Relaxed structures: Cmcm ZrSi2(010) on F-43m ZnSe(100)

5 cells of ZrSi2(010) on 4 of ZnSe(100), with [201] along [01-1]; the film is strained by −2.5% and −3.0% in the plane and +2.5% along its normal. The learned potential PET-MAD placed the film on the substrate, for up to three pairs of terminations. DFT then relaxed up to 6 Å on each side of the interface, with the rest of the substrate held and the rest of the film rigid, and the same atoms of each slab alone.

The interface (28 Se, 40 Si, 28 Zn and 20 Zr atoms), relaxed in r2SCAN+rVV10:
116
Lattice="0 7.9828 0 -7.9828 0 0 0 0 46.08" pbc="T T F"
Zn -5.993 2.002 6.787
Zn -2.001 5.994 6.787
Se -3.754 1.996 6.906
Se -0.246 1.997 6.911
Se -7.745 5.988 6.906
Se -4.238 5.988 6.911
Zn -3.996 0.002 8.373
Zn -0.004 0 8.373
Zn -3.995 3.991 8.373
Zn -0.005 3.993 8.373
Se -5.991 0.011 9.802
Se -5.992 3.98 9.802
Se -2 4.002 9.802
Se -2.001 7.972 9.802
Zn -5.987 1.996 11.214
Zn -1.996 1.996 11.214
Zn -5.987 5.987 11.214
Zn -1.996 5.987 11.214
Se -3.991 1.996 12.625
Se 0 1.996 12.625
Se -3.991 5.987 12.625
Se 0 5.987 12.625
Zn -3.991 0 14.036
Zn 0 0 14.036
Zn -3.991 3.991 14.036
Zn 0 3.991 14.036
Se -5.987 0 15.447
Se -1.996 0 15.447
Se -5.987 3.991 15.447
Se -1.996 3.991 15.447
Zn -5.987 1.996 16.858
Zn -1.996 1.996 16.858
Zn -5.987 5.987 16.858
Zn -1.996 5.987 16.858
Se -3.991 1.996 18.27
Se 0 1.996 18.27
Se -3.991 5.987 18.27
Se 0 5.987 18.27
Zn -7.863 3.994 19.68
Zn -3.999 4.002 19.678
Zn -7.968 7.971 19.681
Zn -4.115 7.98 19.683
Se -2.053 0.028 20.987
Se -1.935 3.968 20.992
Se -5.924 4.073 21.187
Se -6.048 7.887 21.2
Zn -1.986 5.992 22.299
Zn -5.991 1.993 22.471
Zn -1.993 1.995 22.452
Zn -5.971 5.964 22.936
Se -3.966 1.624 23.818
Se -0.028 2.387 23.822
Se -3.526 5.109 24.037
Se -0.482 6.904 24.051
Zn -7.461 4.742 24.601
Zn -4.526 7.267 24.609
Zr -2.001 6.009 26.217
Zr -5.161 4.443 26.311
Zr -6.827 7.578 26.317
Zr -3.624 1.238 26.469
Zr -0.379 2.795 26.469
Si -1.238 0.415 27.075
Si -5.992 2.018 27.136
Si -2.766 3.62 27.071
Si -7.589 5.189 27.14
Si -4.396 6.828 27.142
Si -7.596 1.194 28.636
Si -4.389 2.842 28.635
Si -5.993 6.009 28.65
Si -1.222 4.434 28.657
Si -2.781 7.584 28.659
Zr -5.187 0.426 29.554
Zr -2.001 2.018 29.553
Zr -6.798 3.61 29.554
Zr -3.607 5.216 29.572
Zr -0.396 6.803 29.572
Si -1.203 0.42 31.731
Si -3.598 1.22 31.729
Si -5.993 2.017 31.731
Si -0.405 2.817 31.729
Si -2.8 3.614 31.731
Si -5.195 4.413 31.729
Si -7.589 5.21 31.731
Si -2.002 6.01 31.729
Si -4.396 6.807 31.731
Si -6.791 7.606 31.729
Zr -7.591 1.222 33.897
Zr -4.397 2.818 33.897
Zr -1.204 4.415 33.897
Zr -5.994 6.011 33.897
Zr -2.801 7.608 33.897
Si -5.196 0.424 34.757
Si -2.002 2.021 34.757
Si -6.792 3.617 34.757
Si -3.599 5.214 34.757
Si -0.406 6.81 34.757
Si -3.598 1.217 36.309
Si -0.405 2.814 36.309
Si -5.195 4.411 36.309
Si -2.001 6.007 36.309
Si -6.791 7.604 36.309
Zr -1.202 0.418 37.109
Zr -5.992 2.014 37.109
Zr -2.799 3.611 37.109
Zr -7.588 5.207 37.109
Zr -4.395 6.804 37.109
Si -5.197 0.42 39.323
Si -7.588 1.212 39.318
Si -2.003 2.016 39.323
Si -4.395 2.809 39.318
Si -6.793 3.613 39.323
Si -1.202 4.405 39.318
Si -3.6 5.209 39.323
Si -5.991 6.002 39.318
Si -0.407 6.806 39.323
Si -2.798 7.598 39.318

The strained slab of Cmcm ZrSi2(010) alone (40 Si and 20 Zr atoms), relaxed in r2SCAN+rVV10:
60
Lattice="0 7.9828 0 -7.9828 0 0 0 0 25.92" pbc="T T F"
Zr -3.595 1.222 6.526
Zr -0.402 2.819 6.526
Zr -5.191 4.415 6.526
Zr -1.998 6.012 6.526
Zr -6.788 7.608 6.526
Si -1.2 0.424 7.058
Si -5.989 2.02 7.058
Si -2.796 3.617 7.058
Si -7.586 5.213 7.058
Si -4.393 6.81 7.058
Si -7.587 1.222 8.662
Si -4.394 2.818 8.662
Si -1.2 4.415 8.662
Si -5.99 6.012 8.662
Si -2.797 7.608 8.662
Zr -5.192 0.424 9.588
Zr -1.999 2.02 9.588
Zr -6.788 3.617 9.588
Zr -3.595 5.213 9.588
Zr -0.402 6.81 9.588
Si -1.2 0.423 11.747
Si -3.595 1.222 11.745
Si -5.99 2.019 11.747
Si -0.402 2.819 11.745
Si -2.797 3.616 11.747
Si -5.192 4.415 11.745
Si -7.587 5.213 11.747
Si -1.999 6.012 11.745
Si -4.393 6.809 11.747
Si -6.788 7.609 11.745
Zr -7.588 1.224 13.913
Zr -4.395 2.821 13.913
Zr -1.202 4.417 13.913
Zr -5.991 6.014 13.913
Zr -2.798 7.61 13.913
Si -5.193 0.426 14.773
Si -2 2.023 14.773
Si -6.789 3.619 14.773
Si -3.596 5.216 14.773
Si -0.403 6.812 14.773
Si -3.595 1.22 16.325
Si -0.402 2.816 16.325
Si -5.192 4.413 16.325
Si -1.999 6.009 16.325
Si -6.788 7.606 16.325
Zr -1.199 0.42 17.125
Zr -5.989 2.016 17.125
Zr -2.796 3.613 17.125
Zr -7.585 5.21 17.125
Zr -4.392 6.806 17.125
Si -5.194 0.422 19.339
Si -7.585 1.214 19.334
Si -2.001 2.018 19.339
Si -4.392 2.811 19.334
Si -6.79 3.615 19.339
Si -1.199 4.407 19.334
Si -3.597 5.212 19.339
Si -5.989 6.004 19.334
Si -0.404 6.808 19.339
Si -2.795 7.601 19.334

The interface (28 Se, 40 Si, 28 Zn and 20 Zr atoms), relaxed in r2SCAN+rVV10:
116
Lattice="0 7.9828 0 -7.9828 0 0 0 0 48" pbc="T T F"
Se -0.01 1.993 6.958
Se -4.001 5.985 6.958
Zn -0.003 0.492 8.684
Zn -0.001 3.499 8.681
Zn -3.995 4.484 8.684
Zn -3.992 7.491 8.681
Se -5.989 0.002 10.002
Se -2.001 0.002 10.005
Se -5.992 3.994 10.005
Se -1.997 3.993 10.002
Zn -5.965 1.998 11.431
Zn -2.016 1.999 11.433
Zn -6.007 5.99 11.433
Zn -1.974 5.989 11.431
Se -3.991 1.996 12.838
Se 0 1.996 12.838
Se -3.991 5.987 12.838
Se 0 5.987 12.838
Zn -3.991 0 14.249
Zn 0 0 14.249
Zn -3.991 3.991 14.249
Zn 0 3.991 14.249
Se -5.987 0 15.66
Se -1.996 0 15.66
Se -5.987 3.991 15.66
Se -1.996 3.991 15.66
Zn -5.987 1.996 17.072
Zn -1.996 1.996 17.072
Zn -5.987 5.987 17.072
Zn -1.996 5.987 17.072
Se -3.991 1.996 18.483
Se 0 1.996 18.483
Se -3.991 5.987 18.483
Se 0 5.987 18.483
Zn -3.991 0 19.894
Zn 0 0 19.894
Zn -3.991 3.991 19.894
Zn 0 3.991 19.894
Se -5.983 4.045 21.336
Se -1.996 4.07 21.279
Se -5.984 7.88 21.261
Se -1.998 7.938 21.336
Zn -5.993 1.917 22.543
Zn -2.035 2.058 22.598
Zn -2.027 5.946 22.847
Zn -5.908 6.034 22.867
Se -7.979 1.984 23.915
Se -4.046 1.986 23.966
Se -7.957 5.982 24.288
Se -3.953 6.012 24.357
Zn -0.571 0.142 25.484
Zn -7.382 3.849 25.503
Zn -4.691 3.829 25.613
Zn -3.418 0.23 25.654
Se -2.081 3.313 26.075
Se -6.067 0.502 26.341
Si -0.58 3.942 27.916
Zr -7.701 6.462 27.857
Zr -1.511 1.409 27.978
Zr -6.165 3.041 28.038
Zr -3.09 4.67 28.075
Zr -4.61 7.894 28.323
Si -2.151 6.989 28.85
Si -5.45 5.48 28.901
Si -7.12 0.776 29.016
Si -3.816 2.3 28.954
Si -7.185 4.61 30.136
Si -2.073 3.185 30.156
Si -3.812 6.277 30.433
Si -5.45 1.509 30.461
Si -0.672 7.864 30.481
Zr -3.026 0.734 31.274
Zr -7.842 2.285 31.318
Zr -4.637 3.896 31.253
Zr -1.44 5.489 31.318
Zr -6.262 7.038 31.268
Si -1.447 1.494 33.45
Si -6.237 3.091 33.45
Si -3.043 4.687 33.45
Si -7.833 6.284 33.45
Si -4.64 7.88 33.45
Si -7.035 0.695 33.452
Si -3.842 2.291 33.452
Si -0.648 3.888 33.452
Si -5.438 5.484 33.452
Si -2.245 7.081 33.452
Zr -5.439 1.496 35.618
Zr -2.246 3.092 35.618
Zr -7.036 4.689 35.618
Zr -3.843 6.285 35.618
Zr -0.65 7.882 35.618
Si -3.044 0.698 36.478
Si -7.834 2.295 36.478
Si -4.641 3.891 36.478
Si -1.448 5.488 36.478
Si -6.237 7.084 36.478
Si -1.447 1.492 38.029
Si -6.237 3.088 38.029
Si -3.043 4.685 38.029
Si -7.833 6.281 38.029
Si -4.64 7.878 38.029
Zr -7.034 0.692 38.83
Zr -3.84 2.288 38.83
Zr -0.647 3.885 38.83
Zr -5.437 5.481 38.83
Zr -2.244 7.078 38.83
Si -3.045 0.694 41.043
Si -5.437 1.486 41.039
Si -7.835 2.29 41.043
Si -2.244 3.083 41.039
Si -4.642 3.887 41.043
Si -7.033 4.679 41.039
Si -1.449 5.483 41.043
Si -3.84 6.276 41.039
Si -6.239 7.08 41.043
Si -0.647 7.872 41.039

The interface (28 Se, 40 Si, 28 Zn and 20 Zr atoms), relaxed in r2SCAN+rVV10:
116
Lattice="0 7.9828 0 -7.9828 0 0 0 0 48" pbc="T T F"
Se -0.01 1.993 6.894
Se -4.001 5.985 6.894
Zn -0.003 0.492 8.62
Zn -0.001 3.499 8.617
Zn -3.995 4.484 8.62
Zn -3.992 7.491 8.617
Se -5.989 0.002 9.938
Se -2.001 0.002 9.94
Se -5.992 3.994 9.94
Se -1.997 3.993 9.938
Zn -5.965 1.998 11.367
Zn -2.016 1.999 11.369
Zn -6.007 5.99 11.369
Zn -1.974 5.989 11.367
Se -3.991 1.996 12.774
Se 0 1.996 12.774
Se -3.991 5.987 12.774
Se 0 5.987 12.774
Zn -3.991 0 14.185
Zn 0 0 14.185
Zn -3.991 3.991 14.185
Zn 0 3.991 14.185
Se -5.987 0 15.596
Se -1.996 0 15.596
Se -5.987 3.991 15.596
Se -1.996 3.991 15.596
Zn -5.987 1.996 17.008
Zn -1.996 1.996 17.008
Zn -5.987 5.987 17.008
Zn -1.996 5.987 17.008
Se -3.991 1.996 18.419
Se 0 1.996 18.419
Se -3.991 5.987 18.419
Se 0 5.987 18.419
Zn -3.991 0 19.83
Zn 0 0 19.83
Zn -3.991 3.991 19.83
Zn 0 3.991 19.83
Se -5.987 0.002 21.197
Se -1.995 3.992 21.21
Se -1.995 0.001 21.253
Se -5.986 3.992 21.293
Zn -2.015 2.039 22.639
Zn -1.972 5.945 22.639
Zn -5.987 1.925 22.662
Zn -5.982 6.06 22.66
Se -3.982 1.859 24.063
Se -0.023 2.016 24.071
Se -3.964 5.969 24.071
Se -0.003 6.126 24.062
Zn -4.555 3.886 25.305
Zn -7.411 4.098 25.305
Zn -0.754 0.168 25.62
Zn -3.233 7.811 25.628
Se -5.983 0.011 26.189
Se -1.992 3.997 26.179
Si -5.981 4 27.247
Si -4.402 0.849 27.78
Si -1.227 2.401 27.803
Si -2.752 5.596 27.799
Si -7.559 7.15 27.776
Zr -1.99 0.007 28.42
Zr -6.762 1.607 28.605
Zr -3.625 3.256 28.579
Zr -0.354 4.743 28.579
Zr -5.2 6.392 28.604
Si -5.98 0.008 30.718
Si -0.402 0.816 30.71
Si -2.801 1.607 30.704
Si -5.206 2.401 30.739
Si -7.583 3.219 30.743
Si -1.989 4 30.715
Si -4.379 4.781 30.743
Si -6.755 5.598 30.739
Si -1.177 6.393 30.704
Si -3.576 7.184 30.71
Zr -4.384 0.806 32.906
Zr -1.191 2.403 32.906
Zr -5.98 4 32.906
Zr -2.787 5.596 32.906
Zr -7.577 7.193 32.906
Si -1.989 0.009 33.766
Si -6.779 1.605 33.766
Si -3.585 3.202 33.766
Si -0.392 4.798 33.766
Si -5.182 6.395 33.766
Si -0.391 0.804 35.306
Si -5.181 2.401 35.306
Si -1.988 3.998 35.306
Si -6.777 5.594 35.306
Si -3.584 7.191 35.306
Zr -5.979 0.006 36.166
Zr -2.786 1.603 36.166
Zr -7.575 3.199 36.166
Zr -4.382 4.796 36.166
Zr -1.189 6.392 36.166
Si -1.991 0.004 38.329
Si -4.384 0.805 38.327
Si -6.781 1.601 38.329
Si -1.191 2.402 38.327
Si -3.588 3.197 38.329
Si -5.981 3.998 38.327
Si -0.395 4.794 38.329
Si -2.788 5.595 38.327
Si -5.184 6.391 38.329
Si -7.577 7.191 38.327
Zr -0.399 0.802 40.464
Zr -5.188 2.399 40.464
Zr -1.995 3.996 40.464
Zr -6.785 5.592 40.464
Zr -3.592 7.189 40.464
Si -5.987 0.005 41.153
Si -2.794 1.601 41.153
Si -7.583 3.198 41.153
Si -4.39 4.794 41.153
Si -1.197 6.391 41.153

The strained slab of Cmcm ZrSi2(010) alone (40 Si and 20 Zr atoms), relaxed in r2SCAN+rVV10:
60
Lattice="0 7.9828 0 -7.9828 0 0 0 0 26.88" pbc="T T F"
Si -4.384 0.814 6.827
Si -1.191 2.41 6.829
Si -5.981 4.007 6.828
Si -2.787 5.603 6.824
Si -7.576 7.2 6.826
Zr -1.988 0.015 7.513
Zr -6.778 1.611 7.513
Zr -3.585 3.209 7.513
Zr -0.392 4.805 7.513
Zr -5.181 6.402 7.513
Si -5.977 0.015 9.648
Si -0.388 0.812 9.647
Si -2.784 1.612 9.648
Si -5.178 2.409 9.647
Si -7.573 3.209 9.648
Si -1.985 4.006 9.647
Si -4.38 4.806 9.649
Si -6.775 5.602 9.647
Si -1.187 6.402 9.649
Si -3.581 7.198 9.647
Zr -4.379 0.812 11.81
Zr -1.186 2.409 11.81
Zr -5.976 4.005 11.81
Zr -2.783 5.602 11.81
Zr -7.572 7.198 11.81
Si -1.984 0.014 12.67
Si -6.774 1.611 12.67
Si -3.581 3.208 12.67
Si -0.388 4.804 12.67
Si -5.177 6.401 12.67
Si -0.387 0.81 14.209
Si -5.176 2.407 14.209
Si -1.983 4.003 14.209
Si -6.773 5.6 14.209
Si -3.58 7.196 14.209
Zr -5.974 0.012 15.069
Zr -2.781 1.609 15.069
Zr -7.571 3.205 15.069
Zr -4.378 4.802 15.069
Zr -1.185 6.398 15.069
Si -1.987 0.01 17.232
Si -4.38 0.811 17.231
Si -6.776 1.607 17.232
Si -1.187 2.407 17.231
Si -3.583 3.203 17.232
Si -5.976 4.004 17.231
Si -0.39 4.8 17.232
Si -2.783 5.601 17.231
Si -5.18 6.396 17.232
Si -7.573 7.197 17.231
Zr -0.394 0.808 19.367
Zr -5.184 2.405 19.367
Zr -1.991 4.001 19.367
Zr -6.78 5.598 19.367
Zr -3.587 7.195 19.367
Si -5.982 0.01 20.056
Si -2.789 1.607 20.056
Si -7.579 3.204 20.056
Si -4.386 4.8 20.056
Si -1.193 6.397 20.056
